Relaxed structures from a DFT study of an adlayer of CH on Ru(10-15)

They can include metastable forms and reference structures, such as a clean host or a free molecule. Learned potentials proposed many of the starting structures, and made any amorphous part.

A slab (CHRu80), relaxed in rev-vdW-DF2 with the first 40 atoms held:
82
Lattice="12.5651 0 0 -1.1695 10.7792 0 0 0 25" pbc="T T F"
Ru 6.883 0.747 6
Ru 6.591 3.442 6
Ru 6.299 6.136 6
Ru 6.006 8.831 6
Ru 0.308 0.034 6.134
Ru 0.016 2.728 6.134
Ru -0.276 5.423 6.134
Ru -0.569 8.118 6.134
Ru 4.544 1.856 6.803
Ru 4.252 4.551 6.803
Ru 3.96 7.246 6.803
Ru 3.667 9.941 6.803
Ru 10.535 1.143 6.937
Ru 10.242 3.838 6.937
Ru 9.95 6.533 6.937
Ru 9.657 9.227 6.937
Ru 2.498 0.271 7.607
Ru 2.205 2.966 7.607
Ru 1.913 5.661 7.607
Ru 1.621 8.355 7.607
Ru 8.196 2.252 7.741
Ru 7.903 4.947 7.741
Ru 7.611 7.642 7.741
Ru 7.318 10.337 7.741
Ru 0.159 1.381 8.411
Ru -0.134 4.075 8.411
Ru -0.426 6.77 8.411
Ru -0.718 9.465 8.411
Ru 6.149 0.667 8.544
Ru 5.857 3.362 8.544
Ru 5.564 6.057 8.544
Ru 5.272 8.752 8.544
Ru 10.385 2.49 9.214
Ru 10.092 5.185 9.214
Ru 9.8 7.88 9.214
Ru 9.508 10.574 9.214
Ru 3.81 1.777 9.348
Ru 3.518 4.471 9.348
Ru 3.225 7.166 9.348
Ru 2.933 9.861 9.348
Ru 8.345 0.907 10.008
Ru 8.059 3.601 10.01
Ru 7.76 6.294 10.008
Ru 7.46 8.99 10.001
Ru 1.771 0.194 10.121
Ru 1.472 2.89 10.11
Ru 1.181 5.576 10.111
Ru 0.892 8.274 10.12
Ru 6.002 2.017 10.795
Ru 5.709 4.71 10.797
Ru 5.419 7.404 10.798
Ru 5.125 10.1 10.799
Ru 11.976 1.295 10.942
Ru 11.67 3.993 10.949
Ru 11.389 6.694 10.942
Ru 11.111 9.385 10.912
Ru 3.634 3.122 11.642
Ru 3.337 5.812 11.647
Ru 3.041 8.515 11.647
Ru 3.923 0.423 11.65
Ru 9.628 2.404 11.74
Ru 9.334 5.107 11.74
Ru 9.044 7.804 11.774
Ru 8.755 10.488 11.772
Ru 1.615 1.56 12.318
Ru 1.275 4.228 12.331
Ru 1.034 6.904 12.319
Ru 0.698 9.618 12.331
Ru 7.535 0.827 12.474
Ru 7.261 3.516 12.47
Ru 6.95 6.202 12.476
Ru 6.649 8.902 12.48
Ru 11.912 2.631 13.084
Ru 11.613 5.375 13.084
Ru 11.264 8.053 13.09
Ru 10.974 10.721 13.091
Ru 5.316 1.941 13.23
Ru 5.024 4.635 13.231
Ru 4.721 7.326 13.228
Ru 4.429 10.028 13.231
C 9.497 9.21 13.352
H 8.991 9.156 14.336

A slab (CHRu80), relaxed in rev-vdW-DF2 with the first 40 atoms held:
82
Lattice="12.5651 0 0 -1.1695 10.7792 0 0 0 25" pbc="T T F"
Ru 6.883 0.747 6
Ru 6.591 3.442 6
Ru 6.299 6.136 6
Ru 6.006 8.831 6
Ru 0.308 0.034 6.134
Ru 0.016 2.728 6.134
Ru -0.276 5.423 6.134
Ru -0.569 8.118 6.134
Ru 4.544 1.856 6.803
Ru 4.252 4.551 6.803
Ru 3.96 7.246 6.803
Ru 3.667 9.941 6.803
Ru 10.535 1.143 6.937
Ru 10.242 3.838 6.937
Ru 9.95 6.533 6.937
Ru 9.657 9.227 6.937
Ru 2.498 0.271 7.607
Ru 2.205 2.966 7.607
Ru 1.913 5.661 7.607
Ru 1.621 8.355 7.607
Ru 8.196 2.252 7.741
Ru 7.903 4.947 7.741
Ru 7.611 7.642 7.741
Ru 7.318 10.337 7.741
Ru 0.159 1.381 8.411
Ru -0.134 4.075 8.411
Ru -0.426 6.77 8.411
Ru -0.718 9.465 8.411
Ru 6.149 0.667 8.544
Ru 5.857 3.362 8.544
Ru 5.564 6.057 8.544
Ru 5.272 8.752 8.544
Ru 10.385 2.49 9.214
Ru 10.092 5.185 9.214
Ru 9.8 7.88 9.214
Ru 9.508 10.574 9.214
Ru 3.81 1.777 9.348
Ru 3.518 4.471 9.348
Ru 3.225 7.166 9.348
Ru 2.933 9.861 9.348
Ru 8.335 0.905 9.984
Ru 8.056 3.599 10.011
Ru 7.767 6.295 10.008
Ru 7.471 8.993 10.009
Ru 1.764 0.196 10.131
Ru 1.472 2.881 10.131
Ru 1.185 5.587 10.111
Ru 0.892 8.27 10.111
Ru 5.997 2.015 10.796
Ru 5.712 4.715 10.794
Ru 5.426 7.405 10.791
Ru 5.129 10.096 10.794
Ru 11.962 1.298 10.946
Ru 11.686 3.994 10.925
Ru 11.379 6.687 10.936
Ru 11.101 9.385 10.925
Ru 3.918 0.425 11.646
Ru 3.627 3.12 11.646
Ru 3.34 5.813 11.648
Ru 3.047 8.512 11.649
Ru 9.621 2.401 11.743
Ru 9.34 5.097 11.741
Ru 9.048 7.805 11.741
Ru 8.743 10.499 11.742
Ru 1.304 4.278 12.315
Ru 0.998 6.922 12.319
Ru 0.729 9.574 12.315
Ru 1.662 1.543 12.385
Ru 7.552 0.821 12.465
Ru 7.251 3.515 12.47
Ru 6.969 6.21 12.469
Ru 6.67 8.904 12.47
Ru 11.603 5.328 13.085
Ru 11.309 8.066 13.084
Ru 5.309 1.938 13.229
Ru 11.783 2.757 13.153
Ru 5.034 4.638 13.232
Ru 4.734 7.33 13.224
Ru 4.448 10.026 13.23
Ru 10.928 10.613 13.153
C 0.442 1.411 13.972
H 0.784 1.446 15.025

A slab (CHRu80), relaxed in rev-vdW-DF2 with the first 40 atoms held:
82
Lattice="12.5651 0 0 -1.1695 10.7792 0 0 0 25" pbc="T T F"
Ru 6.883 0.747 6
Ru 6.591 3.442 6
Ru 6.299 6.136 6
Ru 6.006 8.831 6
Ru 0.308 0.034 6.134
Ru 0.016 2.728 6.134
Ru -0.276 5.423 6.134
Ru -0.569 8.118 6.134
Ru 4.544 1.856 6.803
Ru 4.252 4.551 6.803
Ru 3.96 7.246 6.803
Ru 3.667 9.941 6.803
Ru 10.535 1.143 6.937
Ru 10.242 3.838 6.937
Ru 9.95 6.533 6.937
Ru 9.657 9.227 6.937
Ru 2.498 0.271 7.607
Ru 2.205 2.966 7.607
Ru 1.913 5.661 7.607
Ru 1.621 8.355 7.607
Ru 8.196 2.252 7.741
Ru 7.903 4.947 7.741
Ru 7.611 7.642 7.741
Ru 7.318 10.337 7.741
Ru 0.159 1.381 8.411
Ru -0.134 4.075 8.411
Ru -0.426 6.77 8.411
Ru -0.718 9.465 8.411
Ru 6.149 0.667 8.544
Ru 5.857 3.362 8.544
Ru 5.564 6.057 8.544
Ru 5.272 8.752 8.544
Ru 10.385 2.49 9.214
Ru 10.092 5.185 9.214
Ru 9.8 7.88 9.214
Ru 9.508 10.574 9.214
Ru 3.81 1.777 9.348
Ru 3.518 4.471 9.348
Ru 3.225 7.166 9.348
Ru 2.933 9.861 9.348
Ru 8.344 0.905 10.009
Ru 8.054 3.605 9.998
Ru 7.751 6.294 10.016
Ru 7.471 8.987 9.998
Ru 1.769 0.191 10.112
Ru 1.475 2.886 10.112
Ru 1.187 5.583 10.112
Ru 0.89 8.275 10.112
Ru 6.005 2.023 10.796
Ru 5.705 4.702 10.81
Ru 5.411 7.412 10.809
Ru 5.131 10.093 10.796
Ru 11.968 1.298 10.93
Ru 11.674 3.99 10.934
Ru 11.384 6.691 10.931
Ru 11.09 9.386 10.931
Ru 3.62 3.104 11.636
Ru 3.032 8.523 11.636
Ru 3.934 0.428 11.652
Ru 9.623 2.409 11.741
Ru 9.327 5.109 11.736
Ru 3.318 5.814 11.704
Ru 9.037 7.791 11.739
Ru 8.748 10.491 11.744
Ru 1.577 1.529 12.324
Ru 1.253 4.215 12.323
Ru 0.957 6.931 12.326
Ru 0.698 9.622 12.323
Ru 7.548 0.82 12.475
Ru 7.33 3.49 12.462
Ru 6.969 6.21 12.478
Ru 6.739 8.944 12.463
Ru 11.878 2.644 13.079
Ru 11.57 5.346 13.078
Ru 11.288 8.047 13.078
Ru 11.008 10.74 13.078
Ru 5.329 1.971 13.228
Ru 4.457 9.998 13.226
Ru 5.003 4.576 13.259
Ru 4.699 7.383 13.259
C 3.55 5.838 13.782
H 2.86 5.764 14.64

A slab (C4H4Ru80), relaxed in rev-vdW-DF2 with the first 40 atoms held:
88
Lattice="12.5651 0 0 -1.1695 10.7792 0 0 0 25" pbc="T T F"
Ru 6.883 0.747 6
Ru 6.591 3.442 6
Ru 6.299 6.136 6
Ru 6.006 8.831 6
Ru 0.308 0.034 6.134
Ru 0.016 2.728 6.134
Ru -0.276 5.423 6.134
Ru -0.569 8.118 6.134
Ru 4.544 1.856 6.803
Ru 4.252 4.551 6.803
Ru 3.96 7.246 6.803
Ru 3.667 9.941 6.803
Ru 10.535 1.143 6.937
Ru 10.242 3.838 6.937
Ru 9.95 6.533 6.937
Ru 9.657 9.227 6.937
Ru 2.498 0.271 7.607
Ru 2.205 2.966 7.607
Ru 1.913 5.661 7.607
Ru 1.621 8.355 7.607
Ru 8.196 2.252 7.741
Ru 7.903 4.947 7.741
Ru 7.611 7.642 7.741
Ru 7.318 10.337 7.741
Ru 0.159 1.381 8.411
Ru -0.134 4.075 8.411
Ru -0.426 6.77 8.411
Ru -0.718 9.465 8.411
Ru 6.149 0.667 8.544
Ru 5.857 3.362 8.544
Ru 5.564 6.057 8.544
Ru 5.272 8.752 8.544
Ru 10.385 2.49 9.214
Ru 10.092 5.185 9.214
Ru 9.8 7.88 9.214
Ru 9.508 10.574 9.214
Ru 3.81 1.777 9.348
Ru 3.518 4.471 9.348
Ru 3.225 7.166 9.348
Ru 2.933 9.861 9.348
Ru 8.34 0.905 9.995
Ru 8.052 3.601 10.001
Ru 7.755 6.295 9.995
Ru 7.467 8.991 10.001
Ru 1.77 0.206 10.142
Ru 1.478 2.873 10.139
Ru 1.185 5.596 10.142
Ru 0.893 8.262 10.139
Ru 6.011 2.018 10.794
Ru 5.721 4.71 10.796
Ru 5.427 7.408 10.794
Ru 5.137 10.1 10.796
Ru 11.967 1.298 10.947
Ru 11.714 3.997 10.928
Ru 11.382 6.688 10.947
Ru 11.129 9.387 10.928
Ru 3.922 0.417 11.648
Ru 3.628 3.129 11.644
Ru 3.337 5.807 11.648
Ru 3.043 8.519 11.644
Ru 9.639 2.405 11.759
Ru 9.347 5.109 11.756
Ru 9.055 7.794 11.759
Ru 8.763 10.499 11.755
Ru 1.33 4.234 12.319
Ru 0.746 9.623 12.319
Ru 1.72 1.549 12.382
Ru 1.136 6.939 12.383
Ru 7.522 0.818 12.477
Ru 7.237 3.513 12.481
Ru 6.937 6.207 12.477
Ru 6.653 8.903 12.482
Ru 5.297 1.935 13.223
Ru 11.826 2.713 13.168
Ru 5.023 4.639 13.234
Ru 11.546 5.276 13.167
Ru 4.712 7.325 13.223
Ru 11.241 8.103 13.167
Ru 4.438 10.029 13.234
Ru 10.962 10.666 13.167
C 10.027 3.814 13.347
C 9.44 9.203 13.345
C 0.555 1.422 14.004
C -0.029 6.813 14.004
H 9.507 3.759 14.322
H 8.922 9.149 14.322
H 0.891 1.459 15.056
H 0.306 6.848 15.056

A slab (C4H4Ru80), relaxed in rev-vdW-DF2 with the first 40 atoms held:
88
Lattice="12.5651 0 0 -1.1695 10.7792 0 0 0 25" pbc="T T F"
Ru 6.883 0.747 6
Ru 6.591 3.442 6
Ru 6.299 6.136 6
Ru 6.006 8.831 6
Ru 0.308 0.034 6.134
Ru 0.016 2.728 6.134
Ru -0.276 5.423 6.134
Ru -0.569 8.118 6.134
Ru 4.544 1.856 6.803
Ru 4.252 4.551 6.803
Ru 3.96 7.246 6.803
Ru 3.667 9.941 6.803
Ru 10.535 1.143 6.937
Ru 10.242 3.838 6.937
Ru 9.95 6.533 6.937
Ru 9.657 9.227 6.937
Ru 2.498 0.271 7.607
Ru 2.205 2.966 7.607
Ru 1.913 5.661 7.607
Ru 1.621 8.355 7.607
Ru 8.196 2.252 7.741
Ru 7.903 4.947 7.741
Ru 7.611 7.642 7.741
Ru 7.318 10.337 7.741
Ru 0.159 1.381 8.411
Ru -0.134 4.075 8.411
Ru -0.426 6.77 8.411
Ru -0.718 9.465 8.411
Ru 6.149 0.667 8.544
Ru 5.857 3.362 8.544
Ru 5.564 6.057 8.544
Ru 5.272 8.752 8.544
Ru 10.385 2.49 9.214
Ru 10.092 5.185 9.214
Ru 9.8 7.88 9.214
Ru 9.508 10.574 9.214
Ru 3.81 1.777 9.348
Ru 3.518 4.471 9.348
Ru 3.225 7.166 9.348
Ru 2.933 9.861 9.348
Ru 8.338 0.902 10.001
Ru 8.045 3.6 10
Ru 7.754 6.299 10.001
Ru 7.457 8.989 9.996
Ru 1.763 0.18 10.143
Ru 1.48 2.895 10.128
Ru 1.189 5.574 10.127
Ru 0.885 8.287 10.143
Ru 6.016 2.019 10.8
Ru 5.726 4.713 10.797
Ru 5.424 7.401 10.798
Ru 5.126 10.102 10.8
Ru 11.995 1.302 10.932
Ru 11.698 3.995 10.934
Ru 11.412 6.69 10.932
Ru 11.094 9.384 10.955
Ru 3.916 0.436 11.636
Ru 3.619 3.121 11.649
Ru 3.329 5.814 11.649
Ru 3.043 8.498 11.638
Ru 9.64 2.405 11.809
Ru 9.348 5.11 11.809
Ru 9.05 7.808 11.758
Ru 8.758 10.485 11.76
Ru 1.626 1.569 12.324
Ru 1.328 4.232 12.331
Ru 1.048 6.901 12.323
Ru 0.866 9.636 12.387
Ru 7.515 0.814 12.49
Ru 7.219 3.511 12.492
Ru 6.934 6.21 12.489
Ru 6.636 8.901 12.481
Ru 11.821 2.637 13.114
Ru 11.527 5.348 13.114
Ru 12.142 0.029 13.175
Ru 5.292 1.941 13.228
Ru 4.994 4.633 13.223
Ru 4.713 7.331 13.231
Ru 11.28 7.966 13.175
Ru 4.405 10.016 13.225
C 10.338 1.022 13.354
C 10.07 3.819 13.352
C 9.733 6.608 13.353
C -0.305 9.509 14.003
H 9.819 1.042 14.33
H 9.548 3.763 14.326
H 9.231 6.478 14.33
H 0.012 9.543 15.061

A slab (C4H4Ru80), relaxed in rev-vdW-DF2 with the first 40 atoms held:
88
Lattice="12.5651 0 0 -1.1695 10.7792 0 0 0 25" pbc="T T F"
Ru 6.883 0.747 6
Ru 6.591 3.442 6
Ru 6.299 6.136 6
Ru 6.006 8.831 6
Ru 0.308 0.034 6.134
Ru 0.016 2.728 6.134
Ru -0.276 5.423 6.134
Ru -0.569 8.118 6.134
Ru 4.544 1.856 6.803
Ru 4.252 4.551 6.803
Ru 3.96 7.246 6.803
Ru 3.667 9.941 6.803
Ru 10.535 1.143 6.937
Ru 10.242 3.838 6.937
Ru 9.95 6.533 6.937
Ru 9.657 9.227 6.937
Ru 2.498 0.271 7.607
Ru 2.205 2.966 7.607
Ru 1.913 5.661 7.607
Ru 1.621 8.355 7.607
Ru 8.196 2.252 7.741
Ru 7.903 4.947 7.741
Ru 7.611 7.642 7.741
Ru 7.318 10.337 7.741
Ru 0.159 1.381 8.411
Ru -0.134 4.075 8.411
Ru -0.426 6.77 8.411
Ru -0.718 9.465 8.411
Ru 6.149 0.667 8.544
Ru 5.857 3.362 8.544
Ru 5.564 6.057 8.544
Ru 5.272 8.752 8.544
Ru 10.385 2.49 9.214
Ru 10.092 5.185 9.214
Ru 9.8 7.88 9.214
Ru 9.508 10.574 9.214
Ru 3.81 1.777 9.348
Ru 3.518 4.471 9.348
Ru 3.225 7.166 9.348
Ru 2.933 9.861 9.348
Ru 8.337 0.906 9.99
Ru 8.054 3.596 9.998
Ru 7.756 6.294 9.999
Ru 7.469 8.993 9.998
Ru 1.764 0.2 10.147
Ru 1.464 2.874 10.14
Ru 1.185 5.589 10.12
Ru 0.885 8.27 10.119
Ru 6.008 2.008 10.8
Ru 5.709 4.711 10.791
Ru 5.422 7.409 10.786
Ru 5.133 10.106 10.801
Ru 11.7 3.993 10.92
Ru 11.393 6.688 10.943
Ru 11.118 9.391 10.922
Ru 11.965 1.298 10.954
Ru 3.926 0.421 11.641
Ru 3.593 3.135 11.615
Ru 3.012 8.503 11.62
Ru 3.339 5.811 11.658
Ru 9.629 2.408 11.772
Ru 9.341 5.104 11.758
Ru 9.049 7.796 11.762
Ru 8.753 10.493 11.767
Ru 1.289 4.282 12.329
Ru 1.045 6.924 12.325
Ru 0.723 9.569 12.327
Ru 1.718 1.551 12.384
Ru 7.246 3.544 12.466
Ru 6.928 6.207 12.474
Ru 6.669 8.875 12.468
Ru 7.538 0.821 12.556
Ru 11.569 5.34 13.087
Ru 11.28 8.048 13.082
Ru 11.818 2.72 13.172
Ru 5.016 4.618 13.22
Ru 4.713 7.345 13.211
Ru 10.951 10.657 13.173
Ru 5.335 1.973 13.274
C 10.046 3.823 13.347
C 9.461 9.199 13.346
Ru 4.482 9.994 13.285
C 0.546 1.419 13.996
C 6.44 0.708 14.347
H 9.527 3.796 14.324
H 8.947 9.117 14.323
H 0.879 1.458 15.049
H 6.735 0.742 15.408

A slab (C8H8Ru80), relaxed in rev-vdW-DF2 with the first 40 atoms held:
96
Lattice="12.5651 0 0 -1.1695 10.7792 0 0 0 25" pbc="T T F"
Ru 6.883 0.747 6
Ru 6.591 3.442 6
Ru 6.299 6.136 6
Ru 6.006 8.831 6
Ru 0.308 0.034 6.134
Ru 0.016 2.728 6.134
Ru -0.276 5.423 6.134
Ru -0.569 8.118 6.134
Ru 4.544 1.856 6.803
Ru 4.252 4.551 6.803
Ru 3.96 7.246 6.803
Ru 3.667 9.941 6.803
Ru 10.535 1.143 6.937
Ru 10.242 3.838 6.937
Ru 9.95 6.533 6.937
Ru 9.657 9.227 6.937
Ru 2.498 0.271 7.607
Ru 2.205 2.966 7.607
Ru 1.913 5.661 7.607
Ru 1.621 8.355 7.607
Ru 8.196 2.252 7.741
Ru 7.903 4.947 7.741
Ru 7.611 7.642 7.741
Ru 7.318 10.337 7.741
Ru 0.159 1.381 8.411
Ru -0.134 4.075 8.411
Ru -0.426 6.77 8.411
Ru -0.718 9.465 8.411
Ru 6.149 0.667 8.544
Ru 5.857 3.362 8.544
Ru 5.564 6.057 8.544
Ru 5.272 8.752 8.544
Ru 10.385 2.49 9.214
Ru 10.092 5.185 9.214
Ru 9.8 7.88 9.214
Ru 9.508 10.574 9.214
Ru 3.81 1.777 9.348
Ru 3.518 4.471 9.348
Ru 3.225 7.166 9.348
Ru 2.933 9.861 9.348
Ru 8.326 0.898 10.003
Ru 8.049 3.6 9.982
Ru 7.748 6.301 9.971
Ru 7.451 8.988 10.016
Ru 1.778 0.213 10.142
Ru 1.474 2.876 10.131
Ru 1.186 5.597 10.143
Ru 0.896 8.26 10.134
Ru 6.008 2.016 10.816
Ru 5.743 4.715 10.804
Ru 5.431 7.402 10.837
Ru 5.112 10.095 10.819
Ru 11.977 1.3 10.945
Ru 11.719 4 10.919
Ru 11.394 6.685 10.941
Ru 11.125 9.387 10.917
Ru 3.58 3.143 11.619
Ru 3.334 5.779 11.639
Ru 3.007 8.514 11.632
Ru 3.898 0.425 11.686
Ru 9.336 5.111 11.745
Ru 9.049 7.792 11.74
Ru 8.777 10.501 11.716
Ru 9.636 2.399 11.763
Ru 1.315 4.232 12.322
Ru 0.68 9.616 12.323
Ru 1.666 1.564 12.394
Ru 1.093 6.923 12.394
Ru 7.632 0.92 12.521
Ru 7.334 3.486 12.465
Ru 7.03 6.196 12.558
Ru 6.809 8.845 12.557
Ru 11.8 2.724 13.172
Ru 11.525 5.271 13.165
Ru 11.218 8.096 13.168
Ru 10.941 10.663 13.17
Ru 5.223 2.022 13.253
C 9.988 3.821 13.339
Ru 5.108 4.599 13.279
C 9.42 9.201 13.337
Ru 4.686 7.266 13.351
Ru 4.356 9.991 13.351
C 3.094 8.434 13.69
C 4.037 0.506 13.763
C 6.27 10.247 13.896
C 0.506 1.425 14.02
C -0.074 6.798 14.022
H 9.456 3.771 14.309
C 5.971 6.087 14.324
H 8.903 9.146 14.314
H 2.368 8.388 14.518
H 3.307 0.399 14.583
H 6.712 10.308 14.907
H 0.847 1.483 15.07
H 0.274 6.826 15.071
H 6.3 6.142 15.374

A slab (C8H8Ru80), relaxed in rev-vdW-DF2 with the first 40 atoms held:
96
Lattice="12.5651 0 0 -1.1695 10.7792 0 0 0 25" pbc="T T F"
Ru 6.883 0.747 6
Ru 6.591 3.442 6
Ru 6.299 6.136 6
Ru 6.006 8.831 6
Ru 0.308 0.034 6.134
Ru 0.016 2.728 6.134
Ru -0.276 5.423 6.134
Ru -0.569 8.118 6.134
Ru 4.544 1.856 6.803
Ru 4.252 4.551 6.803
Ru 3.96 7.246 6.803
Ru 3.667 9.941 6.803
Ru 10.535 1.143 6.937
Ru 10.242 3.838 6.937
Ru 9.95 6.533 6.937
Ru 9.657 9.227 6.937
Ru 2.498 0.271 7.607
Ru 2.205 2.966 7.607
Ru 1.913 5.661 7.607
Ru 1.621 8.355 7.607
Ru 8.196 2.252 7.741
Ru 7.903 4.947 7.741
Ru 7.611 7.642 7.741
Ru 7.318 10.337 7.741
Ru 0.159 1.381 8.411
Ru -0.134 4.075 8.411
Ru -0.426 6.77 8.411
Ru -0.718 9.465 8.411
Ru 6.149 0.667 8.544
Ru 5.857 3.362 8.544
Ru 5.564 6.057 8.544
Ru 5.272 8.752 8.544
Ru 10.385 2.49 9.214
Ru 10.092 5.185 9.214
Ru 9.8 7.88 9.214
Ru 9.508 10.574 9.214
Ru 3.81 1.777 9.348
Ru 3.518 4.471 9.348
Ru 3.225 7.166 9.348
Ru 2.933 9.861 9.348
Ru 8.338 0.902 9.986
Ru 8.036 3.602 10.004
Ru 7.743 6.295 9.958
Ru 7.452 8.987 10.013
Ru 1.772 0.208 10.142
Ru 1.481 2.877 10.139
Ru 1.186 5.597 10.143
Ru 0.893 8.257 10.139
Ru 6.005 1.995 10.814
Ru 5.724 4.725 10.817
Ru 5.429 7.403 10.827
Ru 5.134 10.108 10.807
Ru 11.976 1.297 10.947
Ru 11.725 4 10.921
Ru 11.391 6.686 10.945
Ru 11.131 9.391 10.921
Ru 3.891 0.424 11.619
Ru 3.316 5.802 11.618
Ru 3.013 8.516 11.627
Ru 3.598 3.125 11.663
Ru 9.041 7.787 11.748
Ru 8.787 10.498 11.716
Ru 9.63 2.418 11.758
Ru 9.316 5.108 11.753
Ru 1.299 4.239 12.329
Ru 0.708 9.626 12.329
Ru 1.669 1.53 12.395
Ru 1.089 6.928 12.393
Ru 7.68 0.915 12.521
Ru 7.27 3.447 12.494
Ru 7.068 6.254 12.55
Ru 6.769 8.895 12.568
Ru 11.804 2.719 13.173
Ru 11.517 5.271 13.167
Ru 11.216 8.103 13.171
Ru 10.945 10.66 13.17
Ru 5.262 1.928 13.25
C 9.999 3.82 13.347
Ru 5.016 4.676 13.326
Ru 4.668 7.243 13.323
C 9.409 9.197 13.331
Ru 4.383 10.033 13.293
C 3.759 3.159 13.735
C 3.134 8.525 13.694
C 6.268 10.307 13.93
C 0.512 1.416 14.022
C -0.076 6.799 14.018
H 9.465 3.759 14.314
C 6.045 6.132 14.297
H 8.89 9.15 14.308
H 2.431 8.471 14.543
H 3.047 3.11 14.575
H 6.676 10.339 14.956
H 0.85 1.458 15.074
H 0.264 6.834 15.069
H 6.42 6.183 15.33

A slab (C8H8Ru80), relaxed in rev-vdW-DF2 with the first 40 atoms held:
96
Lattice="12.5651 0 0 -1.1695 10.7792 0 0 0 25" pbc="T T F"
Ru 6.883 0.747 6
Ru 6.591 3.442 6
Ru 6.299 6.136 6
Ru 6.006 8.831 6
Ru 0.308 0.034 6.134
Ru 0.016 2.728 6.134
Ru -0.276 5.423 6.134
Ru -0.569 8.118 6.134
Ru 4.544 1.856 6.803
Ru 4.252 4.551 6.803
Ru 3.96 7.246 6.803
Ru 3.667 9.941 6.803
Ru 10.535 1.143 6.937
Ru 10.242 3.838 6.937
Ru 9.95 6.533 6.937
Ru 9.657 9.227 6.937
Ru 2.498 0.271 7.607
Ru 2.205 2.966 7.607
Ru 1.913 5.661 7.607
Ru 1.621 8.355 7.607
Ru 8.196 2.252 7.741
Ru 7.903 4.947 7.741
Ru 7.611 7.642 7.741
Ru 7.318 10.337 7.741
Ru 0.159 1.381 8.411
Ru -0.134 4.075 8.411
Ru -0.426 6.77 8.411
Ru -0.718 9.465 8.411
Ru 6.149 0.667 8.544
Ru 5.857 3.362 8.544
Ru 5.564 6.057 8.544
Ru 5.272 8.752 8.544
Ru 10.385 2.49 9.214
Ru 10.092 5.185 9.214
Ru 9.8 7.88 9.214
Ru 9.508 10.574 9.214
Ru 3.81 1.777 9.348
Ru 3.518 4.471 9.348
Ru 3.225 7.166 9.348
Ru 2.933 9.861 9.348
Ru 8.342 0.907 9.969
Ru 8.058 3.601 9.982
Ru 7.757 6.297 9.969
Ru 7.473 8.991 9.982
Ru 1.769 0.21 10.137
Ru 1.469 2.869 10.131
Ru 1.184 5.6 10.137
Ru 0.884 8.258 10.131
Ru 5.989 2.01 10.813
Ru 5.719 4.716 10.805
Ru 5.404 7.399 10.813
Ru 5.134 10.106 10.805
Ru 11.973 1.3 10.94
Ru 11.679 3.994 10.888
Ru 11.389 6.689 10.94
Ru 11.094 9.384 10.888
Ru 3.945 0.444 11.703
Ru 3.586 3.113 11.665
Ru 9.344 5.106 11.744
Ru 3.36 5.834 11.703
Ru 9.05 7.799 11.75
Ru 3.001 8.503 11.666
Ru 8.76 10.495 11.744
Ru 9.635 2.409 11.75
Ru 1.321 4.234 12.339
Ru 0.736 9.624 12.34
Ru 1.653 1.548 12.401
Ru 7.302 3.507 12.446
Ru 1.068 6.938 12.401
Ru 6.717 8.897 12.446
Ru 7.576 0.836 12.516
Ru 6.991 6.226 12.516
Ru 11.816 2.718 13.156
Ru 11.53 5.271 13.16
Ru 11.232 8.108 13.156
Ru 10.945 10.66 13.16
Ru 5.445 1.964 13.324
C 10.003 3.815 13.333
C 3.112 4.399 13.299
Ru 4.86 7.354 13.324
C 9.419 9.204 13.333
C 2.528 9.789 13.298
Ru 5.132 4.649 13.363
Ru 4.548 10.038 13.364
C 0.509 1.413 14.029
C -0.076 6.802 14.029
H 9.475 3.757 14.305
H 8.89 9.147 14.305
C 6.659 0.711 14.356
H 2.836 4.385 14.376
C 6.074 6.101 14.356
H 2.253 9.775 14.376
H 0.846 1.452 15.08
H 0.261 6.841 15.08
H 7.025 0.77 15.393
H 6.44 6.16 15.392
